Relaxed structures: C2/c LaNbO4(22-1) on F-43m AlAs(111)A

2 cells of LaNbO4(22-1) on 8 of AlAs(111)A, with [102] along [10-1]; the film is strained by +3.8% and +0.1% in the plane and −1.2% along its normal. The learned potential PET-MAD placed the film on the substrate, for up to three pairs of terminations. DFT then relaxed up to 6 Å on each side of the interface, with the rest of the substrate held and the rest of the film rigid, and the same atoms of each slab alone.

The interface (56 Al, 56 As, 24 La, 24 Nb and 96 O atoms), relaxed in r2SCAN+rVV10:
256
Lattice="8.0146 0 0 0 13.8817 0 0 0 53.76" pbc="T T F"
Al 8.012 4.636 6.648
Al 4.004 11.577 6.648
As 4.006 2.316 7.412
As 8.013 9.257 7.412
As 0 2.434 7.645
As 1.904 5.731 7.647
As 6.104 5.73 7.648
As 4.007 9.375 7.645
As 2.097 12.671 7.648
As 5.911 12.672 7.647
Al 8.009 0.007 8.149
Al 4.002 6.948 8.149
Al 4.006 0.179 8.535
Al 2.153 3.388 8.531
Al 5.858 3.384 8.531
Al 8.013 7.12 8.535
Al 1.85 10.325 8.531
Al 6.16 10.328 8.531
As 0 0 10.727
As 4.008 6.941 10.727
As 4.008 0.005 10.959
As 2.009 3.467 10.957
As 6.006 3.466 10.957
As 0 6.946 10.959
As 1.999 10.407 10.957
As 6.016 10.408 10.957
Al 2.004 1.157 11.706
Al 6.011 1.157 11.706
Al 0 4.627 11.706
Al 4.007 4.627 11.706
Al 2.004 8.098 11.706
Al 6.011 8.098 11.706
Al 0 11.568 11.706
Al 4.007 11.568 11.706
As 2.004 1.157 14.161
As 6.011 1.157 14.161
As 0 4.627 14.161
As 4.007 4.627 14.161
As 2.004 8.098 14.161
As 6.011 8.098 14.161
As 0 11.568 14.161
As 4.007 11.568 14.161
Al 0 2.314 14.978
Al 4.007 2.314 14.978
Al 2.004 5.784 14.978
Al 6.011 5.784 14.978
Al 0 9.255 14.978
Al 4.007 9.255 14.978
Al 2.004 12.725 14.978
Al 6.011 12.725 14.978
As 0 2.314 17.432
As 4.007 2.314 17.432
As 2.004 5.784 17.432
As 6.011 5.784 17.432
As 0 9.255 17.432
As 4.007 9.255 17.432
As 2.004 12.725 17.432
As 6.011 12.725 17.432
Al 0 0 18.25
Al 4.007 0 18.25
Al 2.004 3.47 18.25
Al 6.011 3.47 18.25
Al 0 6.941 18.25
Al 4.007 6.941 18.25
Al 2.004 10.411 18.25
Al 6.011 10.411 18.25
As 0 0 20.704
As 4.007 0 20.704
As 2.004 3.47 20.704
As 6.011 3.47 20.704
As 0 6.941 20.704
As 4.007 6.941 20.704
As 2.004 10.411 20.704
As 6.011 10.411 20.704
Al 2.004 1.157 21.522
Al 6.011 1.157 21.522
Al 0 4.627 21.522
Al 4.007 4.627 21.522
Al 2.004 8.098 21.522
Al 6.011 8.098 21.522
Al 0 11.568 21.522
Al 4.007 11.568 21.522
As 7.992 11.572 23.947
As 2.026 1.15 23.957
As 6.025 1.171 23.987
As 4.019 4.627 23.99
As 8.007 4.62 23.958
As 2.016 8.096 23.954
As 5.979 8.092 23.996
As 4.007 11.521 24.02
Al 0.003 9.248 24.703
Al 0.041 2.315 24.804
Al 4.009 2.313 24.777
Al 1.989 5.786 24.758
Al 6.029 5.787 24.837
Al 1.989 12.713 24.761
Al 6.003 12.74 24.81
Al 3.979 9.203 24.917
As 2.332 6.061 27.105
As 0 9.216 27.136
As 1.628 12.976 27.116
As 0.113 2.193 27.21
As 5.894 5.92 27.247
As 6.149 12.944 27.204
As 3.928 2.308 27.432
As 3.909 9.286 27.558
Al 6.158 3.524 27.661
Al 0.113 6.767 27.737
Al 6.012 10.57 27.725
Al 3.871 13.59 27.702
Al 1.855 3.811 27.758
Al 1.891 10.693 27.797
O 6.115 3.396 29.435
O 6.337 10.561 29.447
O 3.741 13.287 29.492
O 1.699 4.159 29.559
O 0.276 6.732 29.613
O 1.598 10.991 29.596
O 3.779 6.552 29.831
Nb 4.212 2.289 30.181
Nb 2.059 5.961 30.158
Nb 3.987 8.847 30.224
Nb 1.985 12.761 30.166
O 0.369 13.687 30.221
La 0.027 2.269 30.323
La 5.95 5.602 30.349
La 7.919 9.212 30.378
La 6.069 12.603 30.381
O 2.56 1.613 30.721
O 5.643 8.133 30.815
O 2.246 8.301 30.839
O 5.591 1.22 30.856
O 4.089 10.518 30.96
O 4.197 3.908 31.053
O 7.607 4.253 31.7
O 7.663 11.204 31.765
O 2.134 5.72 31.972
O 2.408 12.694 31.953
O 7.576 1.588 32.68
O 5.485 6.103 32.688
O 7.575 8.457 32.672
O 5.517 13.066 32.691
O 4.108 8.675 33.106
Nb 5.813 0.947 33.219
O 4.119 1.782 33.174
Nb 5.807 7.847 33.214
La 3.835 11.169 33.339
La 1.867 0.748 33.392
La 3.792 4.26 33.388
La 1.833 7.678 33.408
Nb 7.812 4.062 33.531
Nb 7.837 11.021 33.587
O 1.515 3.222 33.813
O 1.526 10.162 33.827
O 6.069 3.514 34.081
O 0.154 5.8 34.07
O 6.075 10.445 34.078
O 0.206 12.765 34.078
O 3.393 6.238 34.758
O 3.393 13.178 34.758
O 6.101 0.772 35.038
O 6.101 7.713 35.038
O 1.309 1.228 35.727
O 3.419 3.562 35.731
O 1.309 8.168 35.727
O 3.419 10.503 35.731
O 7.959 3.78 35.984
O 7.959 10.721 35.984
Nb 1.663 2.967 36.253
Nb 1.663 9.908 36.253
La 5.67 2.723 36.439
La 7.646 6.287 36.4
La 5.67 9.664 36.439
La 7.646 13.228 36.4
Nb 3.637 6.045 36.586
Nb 3.637 12.986 36.586
O 5.354 5.233 36.858
O 5.354 12.174 36.858
O 3.998 0.842 37.113
O 1.881 5.451 37.109
O 3.998 7.783 37.113
O 1.881 12.392 37.109
O 7.221 1.3 37.799
O 7.221 8.241 37.799
O 1.914 2.775 38.08
O 1.914 9.716 38.08
O 5.136 3.231 38.769
O 7.247 5.566 38.773
O 5.136 10.172 38.769
O 7.247 12.507 38.773
O 3.772 5.783 39.026
O 3.772 12.724 39.026
Nb 5.491 4.971 39.295
Nb 5.491 11.912 39.295
La 3.46 1.349 39.442
La 3.46 8.29 39.442
La 1.483 4.726 39.481
La 1.483 11.667 39.481
Nb 7.465 1.108 39.628
Nb 7.465 8.049 39.628
O 1.167 0.296 39.9
O 1.167 7.237 39.9
O 5.709 0.514 40.151
O 7.826 2.845 40.155
O 5.709 7.455 40.151
O 7.826 9.786 40.155
O 3.034 3.304 40.841
O 3.034 10.244 40.841
O 5.742 4.779 41.122
O 5.742 11.719 41.122
O 3.044 0.621 41.803
O 1.024 5.215 41.818
O 3.044 7.562 41.803
O 1.024 12.155 41.818
O 7.626 0.834 42.05
O 7.626 7.775 42.05
Nb 1.323 0.014 42.373
La 7.262 3.36 42.448
Nb 1.323 6.955 42.373
La 7.262 10.301 42.448
La 5.327 6.779 42.522
La 5.327 13.719 42.522
Nb 3.263 3.126 42.666
Nb 3.263 10.067 42.666
O 4.959 2.323 42.84
O 4.959 9.264 42.84
O 1.499 2.515 43.205
O 3.649 4.878 43.233
O 1.499 9.456 43.205
O 3.649 11.819 43.233
O 6.958 5.393 43.757
O 6.958 12.333 43.757
O 1.646 6.827 44.208
O 1.646 13.768 44.208
O 4.654 0.293 44.831
O 6.909 2.482 44.786
O 4.654 7.233 44.831
O 6.909 9.423 44.786
O 3.382 2.936 45.099
O 3.382 9.877 45.099
La 0.999 1.903 45.472
Nb 5.104 2.046 45.456
La 3.298 5.29 45.455
La 0.999 8.844 45.472
Nb 5.104 8.987 45.456
La 3.298 12.231 45.455
Nb 7.233 5.26 45.597
Nb 7.233 12.2 45.597
O 0.836 4.277 45.912
O 0.836 11.218 45.912
O 5.529 4.614 46.108
O 5.529 11.554 46.108
O 7.654 6.909 46.237
O 7.654 13.85 46.237
O 5.083 1.806 47.168
O 5.083 8.746 47.168

The strained slab of C2/c LaNbO4(22-1) alone (24 La, 24 Nb and 96 O atoms), relaxed in r2SCAN+rVV10:
144
Lattice="8.0146 0 0 0 13.8817 0 0 0 32" pbc="T T F"
O 4.029 2.249 6.759
O 4.029 9.19 6.759
O 1.514 4.097 7.704
O 1.513 11.036 7.704
O 3.593 6.428 7.823
O 3.592 13.367 7.823
O 0.278 6.727 7.987
O 0.279 13.668 7.987
Nb 1.898 5.76 8.333
Nb 1.897 12.699 8.332
Nb 4.012 2.034 8.468
La 0.128 2.194 8.461
La 5.828 5.749 8.479
Nb 4.012 8.974 8.467
La 0.127 9.135 8.461
La 5.827 12.689 8.479
O 5.748 1.174 8.855
O 5.748 8.116 8.855
O 2.215 1.571 9.149
O 4.463 3.793 9.077
O 2.214 8.51 9.148
O 4.461 10.734 9.076
O 7.491 4.214 9.723
O 7.49 11.155 9.722
O 2.164 5.624 10.174
O 2.163 12.565 10.174
O 7.625 1.581 10.743
O 5.487 6.15 10.728
O 7.625 8.522 10.743
O 5.487 13.09 10.728
O 4.157 1.765 11.094
O 4.156 8.706 11.094
Nb 5.859 0.968 11.274
Nb 5.859 7.91 11.274
La 3.802 4.249 11.415
La 3.801 11.19 11.415
La 1.857 0.726 11.483
La 1.857 7.667 11.483
Nb 7.804 4.073 11.566
Nb 7.804 11.014 11.565
O 1.497 3.252 11.889
O 1.497 10.193 11.888
O 6.08 3.457 12.121
O 0.071 5.819 12.104
O 6.08 10.397 12.12
O 0.07 12.759 12.104
O 3.388 6.246 12.817
O 3.388 13.187 12.817
O 6.096 0.78 13.097
O 6.096 7.721 13.097
O 1.304 1.236 13.786
O 3.414 3.571 13.79
O 1.304 8.177 13.786
O 3.414 10.512 13.79
O 7.954 3.788 14.043
O 7.954 10.729 14.043
Nb 1.658 2.976 14.312
Nb 1.658 9.917 14.312
La 5.664 2.732 14.498
La 7.641 6.295 14.459
La 5.664 9.672 14.498
La 7.641 13.236 14.459
Nb 3.632 6.054 14.646
Nb 3.632 12.995 14.646
O 5.348 5.242 14.918
O 5.348 12.183 14.918
O 3.993 0.85 15.173
O 1.876 5.46 15.168
O 3.993 7.791 15.173
O 1.876 12.401 15.168
O 7.215 1.309 15.859
O 7.215 8.25 15.859
O 1.909 2.784 16.139
O 1.909 9.725 16.139
O 5.131 3.24 16.828
O 7.242 5.574 16.832
O 5.131 10.18 16.828
O 7.242 12.515 16.832
O 3.767 5.792 17.085
O 3.767 12.733 17.085
Nb 5.486 4.979 17.354
Nb 5.486 11.92 17.354
La 3.454 1.358 17.501
La 1.477 4.735 17.54
La 3.454 8.299 17.501
La 1.477 11.676 17.54
Nb 7.459 1.116 17.687
Nb 7.459 8.057 17.687
O 1.161 0.304 17.959
O 1.161 7.245 17.959
O 5.703 0.522 18.21
O 7.821 2.854 18.215
O 5.703 7.463 18.21
O 7.821 9.795 18.215
O 3.028 3.312 18.901
O 3.028 10.253 18.901
O 5.736 4.787 19.181
O 5.736 11.728 19.181
O 3.039 0.63 19.862
O 1.019 5.223 19.877
O 3.039 7.571 19.862
O 1.019 12.164 19.877
O 7.62 0.843 20.109
O 7.62 7.784 20.109
Nb 1.317 0.022 20.432
Nb 1.317 6.963 20.432
La 7.257 3.369 20.507
La 7.257 10.309 20.507
La 5.322 6.787 20.581
La 5.322 13.728 20.581
Nb 3.257 3.135 20.725
Nb 3.257 10.076 20.725
O 4.954 2.332 20.899
O 4.954 9.273 20.899
O 1.493 2.524 21.264
O 3.644 4.887 21.292
O 1.493 9.465 21.264
O 3.644 11.828 21.292
O 6.953 5.401 21.817
O 6.953 12.342 21.817
O 1.641 6.836 22.267
O 1.641 13.777 22.267
O 6.903 2.491 22.845
O 6.903 9.432 22.845
O 4.649 0.301 22.89
O 4.649 7.242 22.89
O 3.377 2.945 23.159
O 3.377 9.885 23.159
La 0.994 1.911 23.531
Nb 5.099 2.054 23.515
La 3.293 5.299 23.514
La 0.994 8.852 23.531
Nb 5.099 8.995 23.515
La 3.293 12.239 23.514
Nb 7.228 5.268 23.656
Nb 7.228 12.209 23.656
O 0.831 4.286 23.971
O 0.831 11.227 23.971
O 5.524 4.622 24.167
O 5.524 11.563 24.167
O 7.649 6.918 24.297
O 7.649 13.859 24.297
O 5.078 1.814 25.227
O 5.078 8.755 25.227

The interface (56 Al, 56 As, 24 La, 24 Nb and 96 O atoms), relaxed in r2SCAN+rVV10:
256
Lattice="8.0146 0 0 0 13.8817 0 0 0 56" pbc="T T F"
As 4.052 2.343 7.418
As 7.966 2.342 7.419
As 6.01 5.733 7.418
As 0.044 9.283 7.418
As 3.959 9.283 7.419
As 2.003 12.674 7.418
Al 0.438 0.255 8.496
Al 3.571 0.254 8.496
Al 2.001 2.975 8.493
Al 6.008 3.475 8.467
Al 4.446 7.196 8.496
Al 7.578 7.195 8.496
Al 6.008 9.915 8.493
Al 2.001 10.416 8.467
As 2.002 3.497 10.898
As 6.01 3.473 10.929
As 0.017 6.933 10.902
As 3.989 6.933 10.902
As 2.002 10.414 10.929
As 6.009 10.438 10.898
As 4.024 13.874 10.902
As 7.996 13.874 10.902
Al 2.002 1.162 11.723
Al 6.01 1.178 11.717
Al 4.021 4.622 11.718
Al 7.997 4.621 11.718
Al 2.002 8.119 11.717
Al 6.01 8.103 11.723
Al 0.013 11.563 11.718
Al 3.989 11.562 11.718
As 2.004 1.157 14.18
As 6.011 1.157 14.18
As 0 4.627 14.18
As 4.007 4.627 14.18
As 2.004 8.098 14.18
As 6.011 8.098 14.18
As 0 11.568 14.18
As 4.007 11.568 14.18
Al 0 2.314 14.998
Al 4.007 2.314 14.998
Al 2.004 5.784 14.998
Al 6.011 5.784 14.998
Al 0 9.255 14.998
Al 4.007 9.255 14.998
Al 2.004 12.725 14.998
Al 6.011 12.725 14.998
As 0 2.314 17.453
As 4.007 2.314 17.453
As 2.004 5.784 17.453
As 6.011 5.784 17.453
As 0 9.255 17.453
As 4.007 9.255 17.453
As 2.004 12.725 17.453
As 6.011 12.725 17.453
Al 0 0 18.27
Al 4.007 0 18.27
Al 2.004 3.47 18.27
Al 6.011 3.47 18.27
Al 0 6.941 18.27
Al 4.007 6.941 18.27
Al 2.004 10.411 18.27
Al 6.011 10.411 18.27
As 0 0 20.724
As 4.007 0 20.724
As 2.004 3.47 20.724
As 6.011 3.47 20.724
As 0 6.941 20.724
As 4.007 6.941 20.724
As 2.004 10.411 20.724
As 6.011 10.411 20.724
Al 2.004 1.157 21.542
Al 6.011 1.157 21.542
Al 0 4.627 21.542
Al 4.007 4.627 21.542
Al 2.004 8.098 21.542
Al 6.011 8.098 21.542
Al 0 11.568 21.542
Al 4.007 11.568 21.542
As 2.004 1.157 23.996
As 6.011 1.157 23.996
As 0 4.627 23.996
As 4.007 4.627 23.996
As 2.004 8.098 23.996
As 6.011 8.098 23.996
As 0 11.568 23.996
As 4.007 11.568 23.996
Al 5.995 5.794 24.624
Al 5.997 12.738 24.611
Al 2.015 5.784 24.846
Al 8.012 9.216 24.81
Al 2.032 12.746 24.792
Al 0.022 2.297 24.946
Al 4.022 2.311 24.938
Al 3.993 9.265 24.972
As 5.826 5.851 26.961
As 6.024 12.756 26.954
As 2.205 12.825 27.228
As 2.048 5.756 27.319
As 7.989 9.043 27.264
As 4.177 2.344 27.503
As 0.164 2.275 27.552
As 3.93 9.378 27.6
Al 7.875 6.627 27.947
Al 0.028 13.646 27.939
Al 6.158 10.546 27.951
Al 6.216 3.722 28.059
Al 1.679 10.608 28.125
Al 4.014 6.959 28.201
Al 4.268 13.844 28.179
Al 2.219 3.554 28.44
As 7.801 11.652 29.55
As 7.152 5.219 29.87
O 4.152 6.532 29.889
O 4.65 13.421 29.852
O 2.613 3.711 30.184
O 2.731 11.42 31.021
O 4.812 1.937 31.102
O 4.681 9.041 31.057
O 1.272 1.663 31.324
O 1.381 8.784 31.289
Nb 3.036 2.421 31.526
Nb 5.005 6.507 31.577
Nb 3.017 9.733 31.607
La 7.057 2.834 31.667
La 1.086 6.434 31.713
La 6.894 9.793 31.732
La 1.102 13.192 31.734
Nb 5.027 13.553 31.666
O 6.765 0.364 32.05
O 6.648 7.391 32.17
O 3.282 0.285 32.33
O 5.238 4.805 32.276
O 5.355 11.813 32.26
O 3.338 6.902 32.462
O 0.595 4.366 32.97
O 0.511 11.259 33.06
O 3.183 2.97 33.278
O 3.27 9.846 33.451
O 0.606 0.048 34.033
O 6.552 2.42 33.956
O 0.594 7.015 34.001
O 6.486 9.401 34.03
O 5.155 13.772 34.273
Nb 6.869 0.676 34.535
O 5.17 6.784 34.498
Nb 6.838 7.637 34.54
La 4.823 4.341 34.638
La 4.828 11.277 34.675
La 2.855 0.935 34.754
Nb 0.824 4.498 34.821
La 2.883 7.834 34.752
Nb 0.805 11.459 34.884
O 2.525 12.297 35.135
O 2.522 5.325 35.161
O 1.155 2.752 35.365
O 7.107 5.049 35.382
O 1.127 9.717 35.401
O 7.073 12.068 35.407
O 4.405 2.339 36.08
O 4.405 9.28 36.08
O 7.113 0.864 36.361
O 7.113 7.805 36.361
O 2.321 0.408 37.05
O 2.321 7.349 37.05
O 4.431 5.014 37.053
O 4.431 11.955 37.053
O 0.957 4.796 37.307
O 0.957 11.737 37.307
Nb 2.675 5.609 37.575
Nb 2.675 12.55 37.575
La 0.644 2.289 37.723
La 0.644 9.23 37.723
La 6.682 5.853 37.762
La 6.682 12.794 37.762
Nb 4.649 2.531 37.909
Nb 4.649 9.472 37.909
O 6.366 3.343 38.181
O 6.366 10.284 38.181
O 5.01 0.794 38.436
O 2.893 3.125 38.432
O 5.01 7.734 38.436
O 2.893 10.066 38.432
O 0.218 0.335 39.122
O 0.218 7.276 39.122
O 2.926 5.801 39.403
O 2.926 12.742 39.403
O 0.244 3.011 40.095
O 6.148 5.345 40.092
O 0.244 9.951 40.095
O 6.148 12.286 40.092
O 4.784 2.793 40.349
O 4.784 9.734 40.349
Nb 6.503 3.606 40.617
Nb 6.503 10.546 40.617
La 4.471 0.286 40.765
La 2.495 3.85 40.803
La 4.471 7.227 40.765
La 2.495 10.791 40.803
Nb 0.462 0.528 40.951
Nb 0.462 7.469 40.951
O 2.179 1.34 41.223
O 2.179 8.28 41.223
O 6.721 1.121 41.474
O 0.823 5.731 41.478
O 6.721 8.062 41.474
O 0.823 12.672 41.478
O 4.046 5.273 42.164
O 4.046 12.214 42.164
O 6.754 3.798 42.444
O 6.754 10.739 42.444
O 4.056 1.014 43.126
O 2.037 3.362 43.141
O 4.056 7.955 43.126
O 2.037 10.303 43.141
O 0.623 0.801 43.373
O 0.623 7.742 43.373
Nb 2.334 1.622 43.696
Nb 2.334 8.563 43.696
La 6.339 1.798 43.845
La 0.259 5.216 43.77
La 6.339 8.739 43.845
La 0.259 12.157 43.77
Nb 4.275 5.45 43.988
Nb 4.275 12.391 43.988
O 5.971 6.253 44.163
O 5.971 13.194 44.163
O 2.51 6.061 44.527
O 2.51 13.002 44.527
O 4.661 3.698 44.555
O 4.661 10.639 44.555
O 7.97 3.184 45.08
O 7.97 10.125 45.08
O 2.658 1.749 45.531
O 2.658 8.69 45.531
O 7.921 6.094 46.108
O 7.921 13.035 46.108
O 5.666 1.343 46.154
O 5.666 8.284 46.154
O 4.394 5.64 46.422
O 4.394 12.581 46.422
La 4.31 3.286 46.777
Nb 6.116 6.531 46.778
La 2.011 6.673 46.795
La 4.31 10.227 46.777
Nb 6.116 13.471 46.778
La 2.011 13.614 46.795
Nb 0.231 3.317 46.919
Nb 0.231 10.258 46.919
O 1.848 4.299 47.235
O 1.848 11.24 47.235
O 6.541 3.963 47.43
O 6.541 10.904 47.43
O 0.652 1.667 47.56
O 0.652 8.608 47.56
O 6.096 6.771 48.491
O 6.096 13.712 48.491
